Relaxed structures from a DFT study of Rh on Ru's site at the basal ⟨a⟩ edge dislocation in Ru (P63/mmc)

They can include metastable forms and reference structures, such as a clean host or a free molecule. Learned potentials proposed many of the starting structures, and made any amorphous part.

The defect in the dipole's cell (RhRu743), relaxed in PBEsol with the first 504 atoms held:
744
Lattice="41.8698 0 0 0.0729 25.5336 2.3305 0 0 9.3219" pbc="T T T"
Ru 9.901 5.577 0.554
Ru 4.471 1.298 0.74
Ru 15.733 1.311 0.733
Ru 7.262 1.406 0.698
Ru 10.095 1.443 0.69
Ru 12.938 1.419 0.696
Ru 4.173 5.471 0.749
Ru 16.022 5.474 0.738
Ru 7.103 5.578 0.681
Ru 13.245 5.621 0.669
Ru 35.215 0.752 0.82
Ru 37.989 0.869 0.803
Ru 40.768 1.008 0.784
Ru 1.676 1.15 0.764
Ru 18.534 1.159 0.763
Ru 29.698 4.915 0.788
Ru 32.416 4.92 0.789
Ru 26.981 4.971 0.786
Ru 35.134 4.976 0.785
Ru 24.264 5.072 0.781
Ru 37.849 5.077 0.781
Ru 21.541 5.201 0.775
Ru 40.57 5.202 0.775
Ru 1.43 5.335 0.768
Ru 18.815 5.339 0.767
Ru 8.628 3.496 1.405
Ru 11.547 3.532 1.365
Ru 0.19 3.17 1.537
Ru 20.036 3.173 1.536
Ru 2.963 3.311 1.514
Ru 17.249 3.324 1.504
Ru 5.788 3.47 1.456
Ru 14.428 3.473 1.461
Ru 31.063 7.032 1.546
Ru 25.691 7.139 1.548
Ru 28.376 7.061 1.546
Ru 33.751 7.065 1.547
Ru 36.436 7.144 1.549
Ru 36.339 11.405 1.531
Ru 38.963 11.541 1.546
Ru 38.817 15.85 1.534
Ru 28.304 2.821 1.577
Ru 31.051 2.791 1.58
Ru 33.801 2.825 1.576
Ru 25.554 2.906 1.566
Ru 36.548 2.911 1.566
Ru 22.799 3.031 1.552
Ru 39.3 3.033 1.553
Ru 23.013 7.254 1.551
Ru 39.115 7.257 1.551
Ru 20.35 7.39 1.56
Ru 41.782 7.389 1.557
Ru 2.553 7.53 1.575
Ru 17.712 7.539 1.58
Ru 5.15 7.698 1.622
Ru 15.136 7.723 1.636
Ru 41.578 11.687 1.561
Ru 2.316 11.837 1.58
Ru 17.971 11.848 1.583
Ru 4.92 11.984 1.602
Ru 15.368 11.998 1.605
Ru 7.533 12.089 1.621
Ru 10.146 12.115 1.636
Ru 12.755 12.094 1.623
Ru 41.43 16 1.55
Ru 2.19 16.139 1.56
Ru 4.835 16.262 1.568
Ru 7.493 16.35 1.574
Ru 15.468 16.273 1.569
Ru 10.153 16.38 1.577
Ru 12.812 16.356 1.575
Ru 7.663 7.888 1.708
Ru 12.62 7.874 1.74
Ru 10.159 7.818 1.769
Ru 11.422 5.6 2.842
Ru 8.68 5.588 2.918
Ru 8.665 1.425 3.028
Ru 11.523 1.447 3.008
Ru 14.332 1.374 3.049
Ru 5.598 5.536 3.048
Ru 36.601 0.806 3.144
Ru 39.378 0.937 3.123
Ru 0.287 1.079 3.105
Ru 19.927 1.083 3.104
Ru 3.072 1.224 3.084
Ru 17.135 1.235 3.081
Ru 5.876 1.366 3.051
Ru 28.34 4.937 3.118
Ru 31.057 4.91 3.119
Ru 33.775 4.941 3.117
Ru 25.622 5.018 3.114
Ru 36.492 5.023 3.114
Ru 22.904 5.135 3.109
Ru 39.209 5.138 3.109
Ru 0.062 5.268 3.103
Ru 20.179 5.269 3.102
Ru 2.804 5.402 3.094
Ru 17.424 5.408 3.087
Ru 14.637 5.551 3.055
Ru 33.728 9.185 3.083
Ru 36.386 9.271 3.089
Ru 39.031 9.393 3.096
Ru 20.483 9.535 3.108
Ru 41.662 9.532 3.106
Ru 2.405 9.682 3.123
Ru 17.877 9.694 3.126
Ru 38.906 13.695 3.076
Ru 41.514 13.845 3.095
Ru 2.259 13.991 3.11
Ru 4.883 14.128 3.126
Ru 15.413 14.139 3.127
Ru 7.516 14.218 3.138
Ru 12.781 14.225 3.141
Ru 10.149 14.255 3.145
Ru 38.666 18.003 3.083
Ru 41.309 18.143 3.099
Ru 2.106 18.274 3.105
Ru 4.784 18.389 3.108
Ru 15.529 18.399 3.109
Ru 7.47 18.469 3.11
Ru 10.157 18.503 3.111
Ru 12.845 18.476 3.11
Ru 38.25 22.219 3.148
Ru 41.029 22.362 3.119
Ru 1.918 22.499 3.104
Ru 4.67 22.621 3.091
Ru 15.664 22.633 3.09
Ru 7.418 22.709 3.08
Ru 10.166 22.745 3.076
Ru 12.916 22.717 3.08
Ru 33.83 0.711 3.159
Ru 4.992 9.849 3.151
Ru 15.295 9.866 3.158
Ru 7.577 9.971 3.202
Ru 10.145 9.992 3.228
Ru 12.716 9.982 3.209
Ru 10.095 3.496 3.707
Ru 12.965 3.523 3.729
Ru 4.374 3.387 3.818
Ru 15.847 3.402 3.819
Ru 7.219 3.535 3.766
Ru 6.004 24.78 3.836
Ru 14.339 24.794 3.835
Ru 8.776 24.852 3.818
Ru 11.563 24.857 3.816
Ru 29.679 2.797 3.911
Ru 32.426 2.8 3.909
Ru 26.929 2.857 3.902
Ru 35.174 2.863 3.902
Ru 24.178 2.965 3.89
Ru 37.924 2.969 3.89
Ru 21.42 3.101 3.875
Ru 40.679 3.101 3.876
Ru 1.574 3.241 3.858
Ru 18.645 3.248 3.851
Ru 29.719 7.038 3.877
Ru 32.407 7.041 3.877
Ru 35.094 7.098 3.878
Ru 24.351 7.192 3.88
Ru 37.776 7.198 3.88
Ru 21.679 7.32 3.885
Ru 40.451 7.322 3.884
Ru 1.236 7.458 3.894
Ru 19.028 7.463 3.896
Ru 3.858 7.61 3.922
Ru 16.419 7.627 3.931
Ru 37.652 11.47 3.869
Ru 40.271 11.614 3.884
Ru 1.012 11.762 3.901
Ru 3.618 11.914 3.922
Ru 16.671 11.926 3.925
Ru 6.225 12.043 3.942
Ru 14.065 12.057 3.946
Ru 40.121 15.926 3.873
Ru 0.873 16.07 3.886
Ru 3.511 16.205 3.895
Ru 16.792 16.215 3.895
Ru 6.163 16.311 3.901
Ru 14.141 16.321 3.902
Ru 8.823 16.374 3.906
Ru 11.482 16.376 3.906
Ru 39.795 20.197 3.889
Ru 0.649 20.329 3.881
Ru 3.369 20.455 3.876
Ru 16.955 20.466 3.876
Ru 6.086 20.557 3.871
Ru 8.803 20.618 3.868
Ru 11.521 20.618 3.868
Ru 14.239 20.567 3.871
Ru 36.747 24.236 3.919
Ru 39.541 24.381 3.892
Ru 0.451 24.524 3.873
Ru 3.228 24.663 3.855
Ru 17.116 24.674 3.852
Ru 6.408 7.809 3.983
Ru 13.884 7.835 4.021
Ru 8.841 12.116 3.961
Ru 11.449 12.112 3.962
Ru 8.9 7.882 4.086
Ru 11.399 7.853 4.086
Ru 10.269 5.571 5.209
Ru 13.051 5.58 5.301
Ru 40.768 1.008 5.445
Ru 1.677 1.151 5.426
Ru 18.533 1.158 5.423
Ru 4.471 1.296 5.399
Ru 15.732 1.314 5.398
Ru 7.263 1.408 5.362
Ru 10.099 1.441 5.35
Ru 12.938 1.415 5.354
Ru 29.699 4.918 5.45
Ru 32.417 4.917 5.449
Ru 26.981 4.971 5.446
Ru 35.133 4.976 5.447
Ru 24.264 5.072 5.442
Ru 37.85 5.078 5.442
Ru 21.542 5.2 5.436
Ru 40.57 5.203 5.437
Ru 1.424 5.335 5.429
Ru 18.805 5.34 5.428
Ru 4.2 5.466 5.408
Ru 16.055 5.485 5.403
Ru 6.974 5.611 5.356
Ru 35.058 9.222 5.416
Ru 37.711 9.328 5.423
Ru 40.349 9.462 5.431
Ru 1.101 9.605 5.444
Ru 19.177 9.613 5.447
Ru 37.604 13.618 5.395
Ru 40.21 13.77 5.416
Ru 0.951 13.918 5.433
Ru 3.57 14.062 5.449
Ru 39.986 18.074 5.423
Ru 0.77 18.21 5.434
Ru 3.444 18.335 5.437
Ru 6.126 18.435 5.439
Ru 14.188 18.442 5.44
Ru 8.813 18.493 5.441
Ru 11.502 18.498 5.441
Ru 0.54 22.431 5.442
Ru 3.295 22.563 5.428
Ru 17.041 22.574 5.428
Ru 6.044 22.671 5.416
Ru 8.793 22.734 5.408
Ru 11.54 22.739 5.406
Ru 14.29 22.681 5.415
Ru 35.215 0.753 5.481
Ru 37.99 0.869 5.463
Ru 3.703 9.761 5.466
Ru 16.585 9.782 5.469
Ru 6.28 9.925 5.505
Ru 14.003 9.938 5.516
Ru 16.725 14.076 5.45
Ru 6.198 14.183 5.463
Ru 8.833 14.246 5.474
Ru 14.098 14.19 5.466
Ru 11.465 14.251 5.474
Ru 39.644 22.291 5.46
Ru 8.864 9.995 5.552
Ru 11.425 9.997 5.553
Ru 8.654 3.524 6.037
Ru 5.778 3.46 6.131
Ru 11.563 3.492 6.06
Ru 14.411 3.491 6.104
Ru 10.173 24.868 6.145
Ru 28.303 2.821 6.237
Ru 31.052 2.791 6.241
Ru 33.8 2.825 6.238
Ru 25.555 2.905 6.227
Ru 36.549 2.911 6.227
Ru 22.8 3.03 6.213
Ru 39.301 3.033 6.214
Ru 0.189 3.17 6.199
Ru 20.034 3.174 6.195
Ru 2.968 3.313 6.171
Ru 17.253 3.323 6.17
Ru 31.063 7.032 6.207
Ru 25.691 7.139 6.209
Ru 28.375 7.061 6.207
Ru 33.75 7.065 6.208
Ru 36.436 7.144 6.209
Ru 23.013 7.254 6.212
Ru 39.115 7.258 6.212
Ru 20.35 7.39 6.219
Ru 41.782 7.389 6.219
Ru 2.556 7.528 6.234
Ru 17.717 7.541 6.242
Ru 36.338 11.404 6.192
Ru 38.963 11.541 6.207
Ru 41.578 11.687 6.222
Ru 2.316 11.837 6.241
Ru 17.971 11.849 6.244
Ru 38.818 15.85 6.194
Ru 41.43 15.999 6.211
Ru 2.19 16.139 6.221
Ru 4.835 16.262 6.229
Ru 7.493 16.349 6.235
Ru 15.468 16.273 6.23
Ru 10.152 16.38 6.238
Ru 12.812 16.356 6.235
Ru 38.414 20.13 6.224
Ru 41.158 20.264 6.215
Ru 2.01 20.394 6.209
Ru 4.727 20.509 6.204
Ru 15.597 20.52 6.204
Ru 7.445 20.594 6.2
Ru 10.162 20.626 6.198
Ru 12.879 20.6 6.2
Ru 38.146 24.308 6.234
Ru 40.931 24.453 6.213
Ru 1.84 24.595 6.194
Ru 18.507 24.604 6.193
Ru 4.617 24.726 6.174
Ru 15.727 24.736 6.174
Ru 7.388 24.823 6.159
Ru 12.949 24.831 6.153
Ru 5.148 7.696 6.282
Ru 15.139 7.734 6.302
Ru 4.92 11.984 6.263
Ru 15.369 11.998 6.266
Ru 7.533 12.088 6.28
Ru 10.145 12.115 6.297
Ru 12.755 12.094 6.286
Ru 10.139 7.82 6.431
Ru 7.669 7.877 6.381
Ru 12.633 7.89 6.387
Ru 8.727 5.606 7.514
Ru 11.46 5.591 7.553
Ru 3.073 1.223 7.745
Ru 17.135 1.237 7.741
Ru 5.872 1.363 7.715
Ru 8.673 1.441 7.674
Ru 11.529 1.432 7.689
Ru 14.325 1.382 7.705
Ru 5.578 5.539 7.727
Ru 14.614 5.551 7.693
Ru 33.728 9.184 7.744
Ru 38.906 13.695 7.737
Ru 38.669 18.001 7.742
Ru 7.418 22.709 7.742
Ru 10.167 22.744 7.737
Ru 12.915 22.716 7.74
Ru 33.826 0.711 7.824
Ru 36.601 0.808 7.803
Ru 39.378 0.937 7.785
Ru 0.286 1.079 7.766
Ru 19.926 1.083 7.765
Ru 28.34 4.937 7.779
Ru 31.057 4.91 7.78
Ru 33.775 4.941 7.779
Ru 25.622 5.018 7.775
Ru 36.492 5.023 7.775
Ru 22.904 5.135 7.77
Ru 39.209 5.138 7.77
Ru 0.06 5.268 7.764
Ru 20.178 5.269 7.763
Ru 2.807 5.401 7.752
Ru 17.427 5.41 7.752
Ru 36.386 9.271 7.75
Ru 39.031 9.393 7.757
Ru 20.483 9.535 7.768
Ru 41.662 9.532 7.768
Ru 2.405 9.682 7.783
Ru 17.878 9.694 7.788
Ru 4.992 9.846 7.812
Ru 15.296 9.871 7.82
Ru 41.515 13.844 7.756
Ru 2.259 13.991 7.771
Ru 4.883 14.127 7.786
Ru 15.413 14.14 7.789
Ru 7.516 14.219 7.8
Ru 12.781 14.225 7.801
Ru 10.149 14.255 7.806
Ru 41.309 18.143 7.761
Ru 2.105 18.275 7.767
Ru 4.785 18.389 7.769
Ru 15.53 18.399 7.77
Ru 7.469 18.47 7.771
Ru 10.158 18.503 7.772
Ru 12.845 18.476 7.771
Ru 38.255 22.221 7.804
Ru 41.028 22.362 7.781
Ru 1.919 22.499 7.765
Ru 4.671 22.622 7.751
Ru 15.664 22.633 7.752
Ru 7.572 9.978 7.861
Ru 10.147 9.992 7.889
Ru 12.711 9.979 7.872
Ru 7.233 3.523 8.403
Ru 10.09 3.501 8.373
Ru 12.978 3.547 8.415
Ru 21.419 3.101 8.536
Ru 40.678 3.101 8.538
Ru 1.576 3.241 8.517
Ru 18.647 3.249 8.515
Ru 4.365 3.387 8.488
Ru 15.836 3.402 8.469
Ru 29.719 7.039 8.538
Ru 32.407 7.04 8.538
Ru 35.094 7.1 8.539
Ru 24.351 7.193 8.541
Ru 37.776 7.197 8.541
Ru 21.679 7.32 8.545
Ru 40.451 7.322 8.545
Ru 37.652 11.469 8.53
Ru 40.271 11.614 8.545
Ru 40.12 15.926 8.534
Ru 0.873 16.071 8.547
Ru 39.789 20.197 8.549
Ru 0.649 20.33 8.542
Ru 3.37 20.455 8.537
Ru 16.956 20.466 8.537
Ru 6.086 20.557 8.532
Ru 8.803 20.615 8.529
Ru 11.521 20.622 8.529
Ru 14.238 20.566 8.532
Ru 0.45 24.524 8.534
Ru 3.229 24.663 8.515
Ru 17.116 24.675 8.513
Ru 6.003 24.781 8.498
Ru 8.778 24.85 8.479
Ru 14.338 24.793 8.495
Ru 11.565 24.858 8.479
Ru 29.678 2.797 8.571
Ru 32.425 2.8 8.572
Ru 26.929 2.857 8.563
Ru 35.175 2.863 8.563
Ru 24.178 2.964 8.551
Ru 37.923 2.969 8.551
Ru 1.237 7.458 8.554
Ru 19.03 7.463 8.559
Ru 3.858 7.607 8.583
Ru 16.42 7.631 8.595
Ru 1.012 11.762 8.562
Ru 3.618 11.912 8.583
Ru 16.671 11.928 8.587
Ru 6.224 12.047 8.604
Ru 8.841 12.112 8.62
Ru 11.449 12.118 8.625
Ru 14.064 12.053 8.607
Ru 3.511 16.204 8.556
Ru 16.792 16.216 8.557
Ru 6.163 16.312 8.562
Ru 14.141 16.32 8.564
Ru 8.823 16.373 8.567
Ru 11.483 16.377 8.567
Ru 36.747 24.234 8.578
Ru 39.541 24.382 8.554
Ru 6.411 7.811 8.66
Ru 13.888 7.837 8.66
Ru 8.905 7.877 8.739
Ru 11.405 7.865 8.753
Ru 35.058 9.221 10.077
Ru 37.71 9.328 10.084
Ru 40.349 9.461 10.092
Ru 1.102 9.605 10.105
Ru 19.177 9.613 10.107
Ru 3.701 9.763 10.126
Ru 16.581 9.779 10.133
Ru 37.604 13.62 10.057
Ru 40.21 13.77 10.077
Ru 0.951 13.918 10.094
Ru 3.57 14.063 10.11
Ru 16.725 14.075 10.112
Ru 6.198 14.181 10.124
Ru 8.833 14.248 10.134
Ru 11.465 14.249 10.136
Ru 14.098 14.192 10.126
Ru 39.985 18.074 10.086
Ru 0.77 18.21 10.094
Ru 3.444 18.335 10.098
Ru 6.126 18.434 10.101
Ru 14.188 18.444 10.101
Ru 8.813 18.495 10.102
Ru 11.502 18.497 10.102
Ru 39.642 22.291 10.123
Ru 0.54 22.431 10.102
Ru 3.295 22.563 10.089
Ru 17.041 22.575 10.089
Ru 6.044 22.671 10.077
Ru 8.793 22.735 10.068
Ru 11.541 22.739 10.069
Ru 14.289 22.68 10.076
Ru 6.283 9.923 10.167
Ru 14.004 9.938 10.177
Ru 8.863 10.001 10.21
Ru 11.424 9.991 10.218
Ru 4.617 24.724 10.837
Ru 15.725 24.739 10.833
Ru 7.392 24.823 10.816
Ru 12.953 24.833 10.817
Ru 10.167 24.869 10.807
Ru 38.411 20.131 10.888
Ru 41.159 20.264 10.876
Ru 2.01 20.394 10.87
Ru 4.728 20.509 10.865
Ru 15.597 20.52 10.865
Ru 7.445 20.593 10.861
Ru 10.162 20.626 10.859
Ru 12.88 20.6 10.861
Ru 38.145 24.309 10.896
Ru 40.932 24.453 10.874
Ru 1.84 24.595 10.855
Ru 18.506 24.604 10.854
Ru 26.88 0.745 0.822
Ru 29.654 0.679 0.839
Ru 32.441 0.685 0.839
Ru 24.102 0.864 0.804
Ru 21.319 1.009 0.784
Ru 31.075 15.543 1.429
Ru 28.509 15.552 1.445
Ru 28.44 11.312 1.516
Ru 31.072 11.28 1.511
Ru 33.705 11.315 1.518
Ru 25.808 11.397 1.53
Ru 23.186 11.537 1.545
Ru 33.649 15.556 1.456
Ru 25.926 15.656 1.503
Ru 36.23 15.685 1.505
Ru 23.343 15.843 1.531
Ru 20.738 16.004 1.55
Ru 20.575 11.69 1.563
Ru 18.112 16.149 1.562
Ru 28.593 17.646 2.934
Ru 31.085 17.717 2.883
Ru 33.553 17.657 2.937
Ru 28.467 13.443 3.031
Ru 31.077 13.421 3.021
Ru 33.689 13.446 3.038
Ru 26.082 17.814 3.022
Ru 36.074 17.835 3.034
Ru 25.491 0.802 3.143
Ru 22.712 0.935 3.125
Ru 28.409 9.18 3.082
Ru 31.068 9.156 3.08
Ru 25.753 9.264 3.088
Ru 23.109 9.389 3.096
Ru 25.851 13.538 3.052
Ru 36.301 13.548 3.054
Ru 23.249 13.691 3.074
Ru 20.645 13.848 3.095
Ru 18.035 14.001 3.112
Ru 23.503 17.996 3.073
Ru 20.871 18.149 3.099
Ru 18.208 18.285 3.106
Ru 23.965 22.215 3.148
Ru 21.185 22.364 3.123
Ru 18.419 22.508 3.105
Ru 28.27 0.706 3.164
Ru 31.046 0.668 3.172
Ru 26.803 22.049 3.214
Ru 35.44 22.073 3.188
Ru 29.656 22.043 3.258
Ru 32.563 22.01 3.281
Ru 29.756 11.285 3.843
Ru 32.388 11.289 3.843
Ru 29.797 15.54 3.765
Ru 32.358 15.54 3.766
Ru 27.217 15.6 3.8
Ru 34.941 15.608 3.812
Ru 24.637 15.757 3.849
Ru 27.032 7.096 3.877
Ru 27.123 11.35 3.852
Ru 35.023 11.35 3.855
Ru 24.496 11.462 3.867
Ru 21.88 11.613 3.884
Ru 19.273 11.769 3.903
Ru 37.519 15.771 3.852
Ru 22.044 15.926 3.872
Ru 19.427 16.078 3.887
Ru 25.162 20.055 3.915
Ru 37.018 20.066 3.911
Ru 22.414 20.198 3.89
Ru 19.678 20.338 3.882
Ru 25.485 24.224 3.92
Ru 22.685 24.38 3.895
Ru 19.9 24.529 3.872
Ru 34.241 19.924 3.964
Ru 28.157 19.955 4.006
Ru 28.28 24.122 3.964
Ru 31.119 24.095 3.968
Ru 33.954 24.125 3.956
Ru 30.951 19.965 4.11
Ru 29.819 17.681 5.232
Ru 32.321 17.654 5.233
Ru 27.336 17.701 5.301
Ru 34.814 17.723 5.332
Ru 21.319 1.009 5.446
Ru 27.08 9.216 5.415
Ru 29.738 9.161 5.411
Ru 32.398 9.161 5.412
Ru 24.429 9.323 5.422
Ru 21.794 9.46 5.431
Ru 29.771 13.424 5.355
Ru 32.38 13.419 5.357
Ru 27.157 13.482 5.371
Ru 34.996 13.49 5.376
Ru 24.55 13.612 5.393
Ru 21.948 13.769 5.415
Ru 19.341 13.925 5.434
Ru 24.806 17.911 5.383
Ru 37.363 17.922 5.395
Ru 22.194 18.075 5.422
Ru 19.542 18.218 5.433
Ru 16.869 18.346 5.438
Ru 19.8 22.438 5.443
Ru 26.88 0.745 5.482
Ru 29.655 0.68 5.501
Ru 32.442 0.683 5.499
Ru 24.103 0.864 5.465
Ru 25.373 22.136 5.499
Ru 36.843 22.145 5.501
Ru 22.574 22.29 5.467
Ru 28.254 22.011 5.587
Ru 31.123 22.04 5.61
Ru 33.998 21.998 5.554
Ru 31.076 15.543 6.089
Ru 28.506 15.555 6.111
Ru 33.645 15.562 6.115
Ru 28.44 11.311 6.177
Ru 31.072 11.281 6.172
Ru 33.706 11.316 6.179
Ru 25.809 11.399 6.19
Ru 23.186 11.536 6.206
Ru 20.576 11.691 6.224
Ru 25.926 15.67 6.158
Ru 36.23 15.683 6.166
Ru 23.345 15.844 6.193
Ru 20.738 16.004 6.211
Ru 18.112 16.15 6.222
Ru 23.798 20.129 6.231
Ru 21.041 20.269 6.216
Ru 18.316 20.404 6.209
Ru 24.084 24.302 6.238
Ru 21.292 24.455 6.214
Ru 26.582 19.987 6.262
Ru 35.619 19.996 6.271
Ru 29.695 24.09 6.309
Ru 32.553 24.109 6.29
Ru 26.888 24.163 6.269
Ru 35.342 24.167 6.268
Ru 32.537 19.947 6.4
Ru 29.803 19.935 6.476
Ru 33.56 17.646 7.608
Ru 28.601 17.676 7.575
Ru 31.065 17.712 7.553
Ru 28.409 9.181 7.743
Ru 31.067 9.156 7.741
Ru 25.753 9.264 7.749
Ru 28.465 13.443 7.694
Ru 31.075 13.421 7.682
Ru 33.688 13.445 7.696
Ru 25.853 13.539 7.71
Ru 36.301 13.549 7.716
Ru 23.25 13.69 7.735
Ru 26.083 17.804 7.671
Ru 36.073 17.832 7.695
Ru 23.509 17.999 7.742
Ru 28.265 0.705 7.822
Ru 31.051 0.668 7.833
Ru 25.493 0.8 7.807
Ru 22.712 0.935 7.785
Ru 23.109 9.389 7.757
Ru 20.646 13.848 7.756
Ru 18.035 14.002 7.773
Ru 20.871 18.148 7.759
Ru 18.208 18.284 7.767
Ru 23.972 22.212 7.816
Ru 21.183 22.365 7.782
Ru 18.42 22.508 7.766
Ru 29.67 22.006 7.95
Ru 32.589 22.039 7.914
Ru 26.792 22.063 7.855
Ru 35.429 22.062 7.863
Ru 29.794 15.548 8.42
Ru 32.358 15.533 8.429
Ru 27.032 7.093 8.539
Ru 27.124 11.345 8.512
Ru 29.756 11.29 8.503
Ru 32.388 11.287 8.505
Ru 35.023 11.352 8.515
Ru 24.496 11.465 8.528
Ru 21.88 11.612 8.545
Ru 27.219 15.589 8.459
Ru 34.938 15.611 8.472
Ru 24.641 15.758 8.508
Ru 37.521 15.768 8.514
Ru 22.045 15.925 8.532
Ru 19.428 16.078 8.548
Ru 19.679 20.337 8.543
Ru 19.899 24.53 8.534
Ru 19.273 11.769 8.564
Ru 27.989 19.934 8.649
Ru 34.111 19.956 8.641
Ru 25.201 20.057 8.579
Ru 37.045 20.061 8.57
Ru 22.406 20.199 8.551
Ru 28.281 24.12 8.622
Ru 31.123 24.092 8.629
Ru 33.956 24.128 8.621
Ru 25.485 24.227 8.585
Ru 22.686 24.378 8.555
Ru 31.305 19.961 8.761
Ru 29.829 17.666 9.895
Ru 32.314 17.657 9.897
Ru 29.772 13.418 10.017
Ru 32.38 13.423 10.019
Ru 27.156 13.482 10.032
Ru 34.997 13.486 10.036
Rh 27.329 17.713 9.972
Ru 34.814 17.722 9.982
Ru 24.794 17.9 10.05
Ru 27.08 9.219 10.076
Ru 29.738 9.159 10.072
Ru 32.398 9.162 10.073
Ru 24.429 9.321 10.083
Ru 21.794 9.461 10.093
Ru 24.549 13.608 10.054
Ru 21.948 13.769 10.076
Ru 19.341 13.926 10.095
Ru 37.363 17.924 10.055
Ru 22.196 18.076 10.081
Ru 19.54 18.218 10.095
Ru 16.87 18.346 10.1
Ru 22.573 22.29 10.125
Ru 19.8 22.438 10.104
Ru 28.244 21.995 10.228
Ru 33.984 22.011 10.238
Ru 25.383 22.135 10.171
Ru 36.852 22.145 10.153
Ru 31.128 22.035 10.268
Ru 26.61 20 10.949
Ru 35.637 19.995 10.914
Ru 23.795 20.128 10.887
Ru 21.042 20.269 10.877
Ru 18.316 20.404 10.871
Ru 26.893 24.157 10.935
Ru 35.346 24.17 10.926
Ru 24.084 24.302 10.898
Ru 21.292 24.455 10.875
Ru 29.691 24.105 10.952
Ru 32.545 24.094 10.967
Ru 29.758 19.944 11.083
Ru 32.496 19.929 11.122
